Relaxed structures: Pm-3m CoAl(110) on P63mc GaN(11-20)

8 cells of CoAl(110) on 3 of GaN(11-20), with [001] along [1-100]; the film is strained by −2.1% and −2.4% in the plane and +0.9% along its normal. The learned potential PET-MAD placed the film on the substrate, for up to three pairs of terminations. DFT then relaxed up to 6 Å on each side of the interface, with the rest of the substrate held and the rest of the film rigid, and the same atoms of each slab alone.

The interface (48 Al, 48 Co, 72 Ga and 72 N atoms), relaxed in r2SCAN+rVV10:
240
Lattice="0 5.512 0 -15.5482 0 0 0 0 43.2" pbc="T T F"
N -12.298 0.934 6.809
N -7.115 0.934 6.809
N -1.933 0.934 6.809
N -14.89 4.575 6.809
N -9.708 4.575 6.809
N -4.525 4.575 6.809
Ga -10.491 0.725 7.037
Ga -5.309 0.725 7.037
Ga -0.126 0.725 7.037
Ga -13.083 4.783 7.035
Ga -7.901 4.783 7.035
Ga -2.718 4.783 7.035
N -14.906 1.835 8.396
N -9.723 1.835 8.396
N -4.54 1.835 8.396
Ga -12.957 1.857 8.358
Ga -7.774 1.857 8.358
Ga -2.591 1.857 8.358
N -12.315 3.675 8.396
Ga -10.367 3.653 8.357
N -7.133 3.675 8.396
Ga -5.184 3.653 8.357
N -1.95 3.675 8.396
Ga -0.002 3.653 8.357
N -12.325 0.927 9.985
Ga -10.371 0.911 10.013
N -7.143 0.927 9.985
Ga -5.188 0.911 10.013
N -1.96 0.927 9.985
Ga -0.005 0.911 10.013
N -14.917 4.583 9.985
Ga -12.962 4.6 10.013
N -9.734 4.583 9.985
Ga -7.779 4.6 10.013
N -4.551 4.583 9.985
Ga -2.597 4.6 10.013
N -14.909 1.837 11.58
Ga -12.957 1.837 11.58
N -9.727 1.837 11.58
Ga -7.774 1.837 11.58
N -4.544 1.837 11.58
Ga -2.592 1.837 11.58
N -12.318 3.675 11.58
Ga -10.366 3.675 11.58
N -7.135 3.675 11.58
Ga -5.183 3.675 11.58
N -1.953 3.675 11.58
Ga 0 3.675 11.58
N -12.318 0.919 13.171
Ga -10.366 0.919 13.171
N -7.135 0.919 13.171
Ga -5.183 0.919 13.171
N -1.953 0.919 13.171
Ga 0 0.919 13.171
N -14.909 4.593 13.171
Ga -12.957 4.593 13.171
N -9.727 4.593 13.171
Ga -7.774 4.593 13.171
N -4.544 4.593 13.171
Ga -2.592 4.593 13.171
N -14.909 1.837 14.762
Ga -12.957 1.837 14.762
N -9.727 1.837 14.762
Ga -7.774 1.837 14.762
N -4.544 1.837 14.762
Ga -2.592 1.837 14.762
N -12.318 3.675 14.762
Ga -10.366 3.675 14.762
N -7.135 3.675 14.762
Ga -5.183 3.675 14.762
N -1.953 3.675 14.762
Ga 0 3.675 14.762
N -12.318 0.919 16.354
Ga -10.366 0.919 16.354
N -7.135 0.919 16.354
Ga -5.183 0.919 16.354
N -1.953 0.919 16.354
Ga 0 0.919 16.354
N -14.909 4.593 16.354
Ga -12.957 4.593 16.354
N -9.727 4.593 16.354
Ga -7.774 4.593 16.354
N -4.544 4.593 16.354
Ga -2.592 4.593 16.354
N -14.909 1.837 17.945
Ga -12.957 1.837 17.945
N -9.727 1.837 17.945
Ga -7.774 1.837 17.945
N -4.544 1.837 17.945
Ga -2.592 1.837 17.945
N -12.318 3.675 17.945
Ga -10.366 3.675 17.945
N -7.135 3.675 17.945
Ga -5.183 3.675 17.945
N -1.953 3.675 17.945
Ga 0 3.675 17.945
N -12.318 0.923 19.53
Ga -10.368 0.923 19.538
N -7.136 0.91 19.525
Ga -5.184 0.911 19.526
N -1.947 0.91 19.52
Ga 0.001 0.924 19.537
N -14.91 4.602 19.525
Ga -12.958 4.601 19.526
N -9.722 4.602 19.521
Ga -7.773 4.588 19.537
N -4.544 4.589 19.53
Ga -2.594 4.589 19.538
Ga -7.782 1.831 21.096
N -4.543 1.829 21.103
Ga -2.601 1.829 21.091
N -14.906 1.853 21.134
Ga -12.955 1.854 21.114
N -9.731 1.85 21.142
N -12.318 3.683 21.103
Ga -10.375 3.682 21.091
N -7.132 3.659 21.134
Ga -5.181 3.658 21.114
N -1.958 3.662 21.142
Ga -0.008 3.681 21.096
N -1.918 0.868 22.632
N -9.692 4.644 22.632
Ga -15.53 0.94 22.737
N -12.327 0.913 22.679
Ga -10.389 0.935 22.743
N -7.121 0.885 22.667
Ga -5.17 0.915 22.713
N -14.895 4.627 22.667
Ga -12.944 4.596 22.713
Ga -7.756 4.571 22.737
N -4.553 4.598 22.68
Ga -2.614 4.577 22.743
Ga -2.532 1.746 24.191
Ga -7.834 1.817 24.152
N -4.481 1.869 24.192
N -12.255 3.641 24.191
Ga -0.059 3.695 24.152
Ga -10.306 3.765 24.191
Ga -12.85 1.786 24.327
Ga -5.076 3.724 24.328
N -9.757 1.842 24.377
N -15.011 1.853 24.389
N -7.237 3.658 24.39
N -1.982 3.669 24.377
Al -6.703 0.028 26.212
Co -0.971 1.393 26.216
Co -4.779 1.485 26.183
Co -12.553 4.022 26.184
Co -8.745 4.114 26.216
Al -14.477 5.478 26.213
Al -2.88 0.018 26.279
Co -8.645 1.362 26.289
Al -14.495 2.641 26.261
Al -10.644 2.572 26.33
Al -6.72 2.865 26.262
Al -2.87 2.933 26.333
Co -0.872 4.145 26.289
Al -10.654 5.488 26.28
Co -12.561 1.28 26.516
Co -4.787 4.228 26.516
Al -0.902 0.012 28.261
Al -4.795 0.065 28.334
Co -14.527 1.348 28.323
Co -6.741 1.395 28.293
Co -2.844 1.408 28.31
Al -12.571 2.731 28.312
Al -8.676 2.752 28.271
Al -4.797 2.775 28.313
Al -0.902 2.755 28.272
Co -14.515 4.111 28.294
Co -10.617 4.098 28.31
Co -6.752 4.159 28.323
Al -12.569 5.442 28.334
Al -8.677 5.494 28.26
Co -10.607 1.335 28.363
Co -2.833 4.172 28.364
Al -6.742 0.004 30.318
Al -2.842 0.012 30.33
Co -12.567 1.361 30.331
Co -8.673 1.371 30.314
Co -4.793 1.394 30.322
Co -0.909 1.377 30.313
Al -14.517 2.742 30.315
Al -10.616 2.739 30.325
Al -6.743 2.764 30.315
Al -2.842 2.767 30.325
Co -12.568 4.112 30.322
Co -8.683 4.129 30.313
Co -4.793 4.146 30.332
Co -0.899 4.135 30.314
Al -14.517 5.502 30.318
Al -10.617 5.495 30.33
Co -14.51 1.375 32.329
Co -10.623 1.375 32.329
Co -6.736 1.375 32.329
Co -2.849 1.375 32.329
Al -12.566 2.753 32.343
Al -8.679 2.753 32.343
Al -4.792 2.753 32.343
Al -0.905 2.753 32.343
Co -14.51 4.131 32.329
Co -10.623 4.131 32.329
Co -6.736 4.131 32.329
Co -2.849 4.131 32.329
Al -12.566 5.509 32.343
Al -8.679 5.509 32.343
Al -4.792 5.509 32.343
Al -0.905 5.509 32.343
Co -12.566 1.375 34.308
Co -8.679 1.375 34.308
Co -4.792 1.375 34.308
Co -0.905 1.375 34.308
Al -14.51 2.753 34.347
Al -10.623 2.753 34.347
Al -6.736 2.753 34.347
Al -2.849 2.753 34.347
Co -12.566 4.131 34.308
Co -8.679 4.131 34.308
Co -4.792 4.131 34.308
Co -0.905 4.131 34.308
Al -14.51 5.509 34.347
Al -10.623 5.509 34.347
Al -6.736 5.509 34.347
Al -2.849 5.509 34.347
Co -14.511 1.375 36.254
Co -10.624 1.375 36.254
Co -6.737 1.375 36.254
Co -2.85 1.375 36.254
Co -14.511 4.131 36.254
Co -10.624 4.131 36.254
Co -6.737 4.131 36.254
Co -2.85 4.131 36.254
Al -12.567 2.755 36.445
Al -8.68 2.755 36.445
Al -4.793 2.755 36.445
Al -0.906 2.755 36.445
Al -12.567 5.511 36.445
Al -8.68 5.511 36.445
Al -4.793 5.511 36.445
Al -0.906 5.511 36.445

The strained slab of Pm-3m CoAl(110) alone (48 Al and 48 Co atoms), relaxed in r2SCAN+rVV10:
96
Lattice="0 5.512 0 -15.5482 0 0 0 0 24" pbc="T T F"
Al -14.511 2.752 6.819
Al -10.625 2.752 6.819
Al -6.737 2.752 6.819
Al -2.85 2.752 6.819
Al -14.512 5.508 6.819
Al -10.624 5.508 6.819
Al -6.738 5.508 6.819
Al -2.85 5.508 6.819
Co -12.568 1.374 7.05
Co -8.681 1.375 7.05
Co -4.794 1.374 7.05
Co -0.907 1.375 7.05
Co -12.568 4.131 7.05
Co -8.681 4.13 7.05
Co -4.794 4.131 7.05
Co -0.907 4.13 7.05
Co -14.511 1.374 8.987
Co -10.624 1.374 8.987
Co -6.737 1.374 8.987
Co -2.85 1.374 8.987
Al -12.568 2.752 8.965
Al -8.681 2.752 8.965
Al -4.794 2.752 8.965
Al -0.906 2.752 8.965
Co -14.511 4.13 8.987
Co -10.624 4.13 8.987
Co -6.737 4.13 8.987
Co -2.85 4.13 8.987
Al -12.568 5.508 8.965
Al -8.681 5.508 8.965
Al -4.794 5.508 8.965
Al -0.906 5.508 8.965
Co -12.568 1.374 10.992
Co -8.681 1.374 10.992
Co -4.794 1.374 10.992
Co -0.906 1.374 10.992
Al -14.511 2.752 10.976
Al -10.624 2.752 10.976
Al -6.737 2.752 10.976
Al -2.85 2.752 10.976
Co -12.568 4.13 10.992
Co -8.681 4.13 10.992
Co -4.794 4.13 10.992
Co -0.906 4.13 10.992
Al -14.511 5.508 10.976
Al -10.624 5.508 10.976
Al -6.737 5.508 10.976
Al -2.85 5.508 10.976
Co -14.511 1.374 12.993
Co -10.624 1.374 12.993
Co -6.737 1.374 12.993
Co -2.85 1.374 12.993
Al -12.568 2.752 13.007
Al -8.681 2.752 13.007
Al -4.794 2.752 13.007
Al -0.907 2.752 13.007
Co -14.511 4.13 12.993
Co -10.624 4.13 12.993
Co -6.737 4.13 12.993
Co -2.85 4.13 12.993
Al -12.568 5.508 13.007
Al -8.681 5.508 13.007
Al -4.794 5.508 13.007
Al -0.907 5.508 13.007
Co -12.568 1.374 14.972
Co -8.681 1.374 14.972
Co -4.794 1.374 14.972
Co -0.906 1.374 14.972
Al -14.511 2.752 15.011
Al -10.624 2.752 15.011
Al -6.737 2.752 15.011
Al -2.85 2.752 15.011
Co -12.568 4.13 14.972
Co -8.681 4.13 14.972
Co -4.794 4.13 14.972
Co -0.906 4.13 14.972
Al -14.511 5.508 15.011
Al -10.624 5.508 15.011
Al -6.737 5.508 15.011
Al -2.85 5.508 15.011
Co -14.512 1.374 16.918
Co -10.625 1.374 16.918
Co -6.738 1.374 16.918
Co -2.851 1.374 16.918
Co -14.512 4.13 16.918
Co -10.625 4.13 16.918
Co -6.738 4.13 16.918
Co -2.851 4.13 16.918
Al -12.568 2.754 17.109
Al -8.681 2.754 17.109
Al -4.794 2.754 17.109
Al -0.907 2.754 17.109
Al -12.568 5.51 17.109
Al -8.681 5.51 17.109
Al -4.794 5.51 17.109
Al -0.907 5.51 17.109
